Relaxed structures: In0.125Al0.375Ga0.5N/AlN on AlN(0001)

Each layer is strained to the substrate's lattice, and an alloy is one quasirandom cell.

A superlattice of the two layers (Al32Ga14In2N48), relaxed in r2SCAN:
96
Lattice="6.204 0 0 -3.102 5.3728 0 0 0 30.7087" pbc="T T T"
N 4.693 0.918 0.644
N 3.142 3.605 0.644
N 1.52 0.878 0.679
N -0.031 3.564 0.679
Al 0 1.791 1.306
Ga 3.112 1.797 1.302
Al -1.551 4.478 1.307
Ga 1.561 4.483 1.302
N -0.007 1.787 3.211
N 3.119 1.801 3.239
N -1.558 4.473 3.211
N 1.568 4.487 3.239
Ga 1.563 0.903 3.879
Ga 4.649 0.893 3.934
Ga 0.012 3.589 3.879
Ga 3.098 3.58 3.934
N 1.691 0.976 5.795
N 0.14 3.662 5.795
N 4.552 0.837 5.905
N 3.001 3.524 5.905
Al 3.113 1.797 6.565
Al 1.562 4.484 6.564
In 0.021 1.803 6.651
In -1.53 4.49 6.651
N 3.136 1.81 8.535
N 1.585 4.497 8.535
N -0.022 1.778 8.764
N -1.573 4.464 8.764
Al 4.633 0.884 9.245
Al 3.082 3.57 9.245
Ga 1.581 0.913 9.331
Ga 0.03 3.599 9.331
N 4.666 0.903 11.152
N 3.115 3.589 11.152
N 1.522 0.879 11.275
N -0.029 3.565 11.276
Al -0.018 1.78 11.835
Al -1.569 4.467 11.835
Ga 3.106 1.793 11.863
Ga 1.555 4.48 11.863
N -0.017 1.781 13.734
N -1.568 4.467 13.734
N 3.098 1.788 13.804
N 1.547 4.475 13.804
Ga 1.532 0.884 14.434
Ga -0.019 3.571 14.434
Ga 4.652 0.894 14.465
Ga 3.101 3.581 14.465
N 1.54 0.889 16.402
N 4.647 0.892 16.421
N -0.011 3.575 16.402
N 3.096 3.578 16.421
Al -0.007 1.787 17.004
Al 3.092 1.785 17.002
Al -1.557 4.473 17.004
Al 1.541 4.471 17.002
N -0.006 1.788 18.895
N 3.094 1.786 18.894
N -1.557 4.474 18.895
N 1.543 4.472 18.894
Al 1.544 0.892 19.5
Al 4.646 0.891 19.496
Al -0.007 3.578 19.5
Al 3.095 3.578 19.496
N 1.545 0.892 21.39
N 4.647 0.892 21.388
N -0.006 3.578 21.39
N 3.096 3.578 21.388
Al -0.006 1.787 21.993
Al 3.096 1.788 21.993
Al -1.557 4.474 21.993
Al 1.545 4.474 21.993
N -0.006 1.788 23.884
N 3.097 1.788 23.884
N -1.557 4.474 23.884
N 1.546 4.475 23.884
Al 1.546 0.893 24.488
Al 4.648 0.893 24.49
Al -0.005 3.579 24.488
Al 3.097 3.579 24.49
N 1.548 0.894 26.377
N 4.65 0.894 26.383
N -0.003 3.58 26.377
N 3.099 3.58 26.383
Al -0.001 1.791 26.984
Al 3.097 1.788 26.987
Al -1.552 4.477 26.984
Al 1.546 4.475 26.987
N 0.003 1.793 28.873
N 3.098 1.789 28.88
N -1.548 4.479 28.873
N 1.547 4.475 28.88
Al 1.547 0.894 29.49
Al 4.656 0.897 29.472
Al -0.003 3.58 29.49
Al 3.105 3.584 29.472

A superlattice of the two layers (Al32Ga12In4N48), relaxed in r2SCAN:
96
Lattice="6.204 0 0 -3.102 5.3728 0 0 0 30.7087" pbc="T T T"
N -0.008 1.787 0.633
N 3.12 1.802 0.599
N -1.559 4.473 0.633
N 1.569 4.488 0.599
Ga 1.572 0.908 1.268
Ga 4.641 0.889 1.315
Ga 0.021 3.594 1.268
Ga 3.09 3.575 1.315
N 1.698 0.98 3.174
N 0.147 3.667 3.174
N 4.549 0.836 3.277
N 2.998 3.522 3.277
Al 3.117 1.799 3.938
Al 1.566 4.486 3.938
In 0.02 1.803 4.006
In -1.531 4.489 4.006
N 3.14 1.813 5.892
N 1.589 4.499 5.892
N -0.018 1.781 6.113
N -1.569 4.467 6.113
Al 4.639 0.887 6.588
Al 3.088 3.574 6.588
Ga 1.584 0.914 6.677
Ga 0.033 3.601 6.677
N 4.67 0.905 8.481
N 3.119 3.592 8.481
N 1.523 0.879 8.618
N -0.028 3.566 8.618
Al -0.02 1.779 9.173
Ga 3.114 1.798 9.183
Al -1.571 4.466 9.173
Ga 1.563 4.484 9.183
N -0.028 1.775 11.071
N 3.112 1.797 11.109
N -1.579 4.461 11.071
N 1.561 4.483 11.109
Ga 1.548 0.894 11.721
Ga -0.003 3.58 11.721
Ga 4.637 0.886 11.802
Ga 3.086 3.573 11.802
N 1.679 0.969 13.631
N 0.128 3.656 13.631
N 4.539 0.83 13.761
N 2.988 3.516 13.761
Al 3.097 1.788 14.408
Al 1.546 4.474 14.408
In 0.011 1.797 14.485
In -1.54 4.484 14.485
N 3.091 1.784 16.357
N 1.539 4.471 16.357
N 0 1.791 16.604
N -1.551 4.477 16.604
Al 4.625 0.88 17.038
Al 3.074 3.566 17.038
Al 1.569 0.906 17.102
Al 0.018 3.592 17.102
N 4.632 0.883 18.931
N 3.081 3.57 18.931
N 1.558 0.9 18.972
N 0.007 3.586 18.972
Al -0.01 1.785 19.531
Al -1.561 4.471 19.531
Al 3.099 1.789 19.56
Al 1.548 4.476 19.56
N -0.009 1.786 21.417
N 3.101 1.79 21.433
N -1.56 4.472 21.417
N 1.55 4.477 21.433
Al 1.544 0.891 22.013
Al 4.65 0.894 22.028
Al -0.007 3.578 22.013
Al 3.099 3.58 22.028
N 1.547 0.893 23.895
N 4.651 0.894 23.906
N -0.004 3.58 23.895
N 3.1 3.58 23.906
Al -0.001 1.79 24.496
Al 3.097 1.788 24.496
Al -1.552 4.477 24.496
Al 1.546 4.475 24.496
N 0.001 1.791 26.376
N 3.099 1.789 26.376
N -1.55 4.478 26.376
N 1.548 4.476 26.376
Al 1.549 0.894 26.978
Al 4.653 0.895 26.967
Al -0.002 3.581 26.978
Al 3.102 3.582 26.967
N 4.656 0.897 28.843
N 3.105 3.584 28.843
N 1.551 0.895 28.861
N 0 3.582 28.861
Al 3.109 1.795 29.436
Al 1.558 4.482 29.436
Al -0.004 1.789 29.455
Al -1.555 4.475 29.455
